Relaxed point defects in Ba2CaBi2 (Cmc21)

Each is one defect in a periodic cell, named by the atoms that it adds and removes. Nearby atoms may have rearranged, and its site needn't be the most stable one. Unless it was free, the lattice is the bulk crystal's, which may come from another functional.

One interstitial Bi atom (Ba20Bi21Ca10, atomic moments summing to 0.6 μB), relaxed in r2SCAN+rVV10:
51
Lattice="-2.5845 -9.646 -8.6942 2.5845 -9.646 8.6942 -10.3379 0 8.6942" pbc="T T T"
Ba -2.592 -10.33 -4.367
Ca -5.232 -7.834 -3.079
Bi -2.66 -6.25 -2.427
Bi -5.242 -10.902 -1.908
Ba -2.608 -13.526 -1.464
Ba -0.015 -18.638 -0.017
Ba -2.733 -9.123 -0.025
Ba -7.778 -8.963 -0.035
Bi -0.725 -6.468 0.284
Ca -2.598 -1.899 1.226
Ca -10.349 -11.52 1.272
Ca -5.235 -11.547 1.281
Ca 0.013 -11.506 1.312
Bi -5.247 -3.339 2.005
Bi -7.795 -13.079 2.112
Bi -2.602 -13.03 2.073
Bi -0.017 -3.441 2.052
Bi -2.606 -18.131 2.465
Bi -10.369 -8.477 2.492
Bi -5.213 -8.499 2.489
Bi -0.007 -8.488 2.645
Ba -0.027 -15.448 2.749
Ba -7.767 -5.794 2.73
Ba -5.179 -15.407 2.837
Ba -2.8 -5.702 3.033
Ba -2.647 -10.369 4.341
Ba -7.812 -10.34 4.337
Ba -5.218 -0.713 4.293
Ca -7.761 -17.397 5.643
Ca -5.169 -7.827 5.639
Ca -10.348 -7.762 5.725
Ca -0.054 -7.76 5.761
Bi -7.683 -6.178 6.186
Bi -5.188 -15.87 6.445
Bi -10.355 -15.887 6.515
Bi -2.628 -6.244 6.569
Bi -5.247 -10.842 6.848
Bi -0.024 -10.843 6.786
Bi -7.744 -1.157 6.828
Bi -10.362 -10.863 6.858
Ba -10.252 -3.805 6.889
Ba -2.616 -13.532 7.182
Ba -5.209 -3.906 7.225
Ba -7.771 -13.522 7.286
Ba -7.869 -8.733 8.632
Ba -2.637 -9.018 8.689
Ca -5.285 -11.449 9.981
Bi -7.785 -13.064 10.91
Bi -5.228 -8.394 11.171
Ba -7.778 -5.72 11.664
Ba -7.724 -10.268 13.031

One interstitial Bi atom (Ba20Bi21Ca10, charge +2, atomic moments summing to 0.6 μB), relaxed in r2SCAN+rVV10:
51
Lattice="-2.5845 -9.646 -8.6942 2.5845 -9.646 8.6942 -10.3379 0 8.6942" pbc="T T T"
Ba -2.575 -10.544 -4.337
Ca -5.168 -7.881 -3.024
Bi -2.572 -6.302 -2.281
Bi -5.139 -10.929 -1.826
Ba -2.585 -13.594 -1.301
Ba -7.735 -9.073 0.004
Ba -2.675 -9.025 0.007
Bi -0.066 -6.289 0.507
Ca -10.334 -11.644 1.189
Ca -2.594 -1.966 1.17
Ca -5.147 -11.578 1.34
Ca 0.015 -11.573 1.4
Bi -0.017 -3.632 2.045
Bi -7.733 -13.101 2.065
Bi -5.185 -3.44 2.054
Bi -2.561 -13.09 2.236
Bi -2.538 -18.239 2.515
Bi -10.368 -8.631 2.503
Bi -5.202 -8.535 2.563
Bi -0.029 -8.48 2.648
Ba -0.007 -15.526 2.834
Ba -7.758 -5.866 2.789
Ba -5.134 -15.437 2.947
Ba -2.82 -5.792 3.041
Ba -5.12 -0.781 4.336
Ba -7.788 -10.494 4.382
Ba -2.685 -10.37 4.427
Ca -10.345 -7.912 5.623
Ca -7.673 -17.439 5.723
Ca -5.216 -7.863 5.72
Ca -0.02 -7.718 5.792
Bi -7.799 -6.254 6.383
Bi -10.292 -15.898 6.54
Bi -2.64 -6.279 6.541
Ba -10.354 -3.741 6.508
Bi -5.12 -15.922 6.556
Bi -0.009 -10.807 6.767
Bi -7.727 -1.229 6.803
Bi -5.215 -10.898 6.939
Bi -10.348 -10.89 6.961
Ba -2.587 -13.563 7.186
Ba -5.172 -3.927 7.222
Ba -7.717 -13.593 7.445
Ba -10.308 -18.65 8.658
Ba -7.693 -8.961 8.689
Ba -2.592 -9.001 8.727
Ca -5.194 -11.528 10.1
Bi -7.757 -13.069 11.092
Bi -5.129 -8.434 11.227
Ba -7.557 -5.759 11.739
Ba -7.667 -10.145 13.062
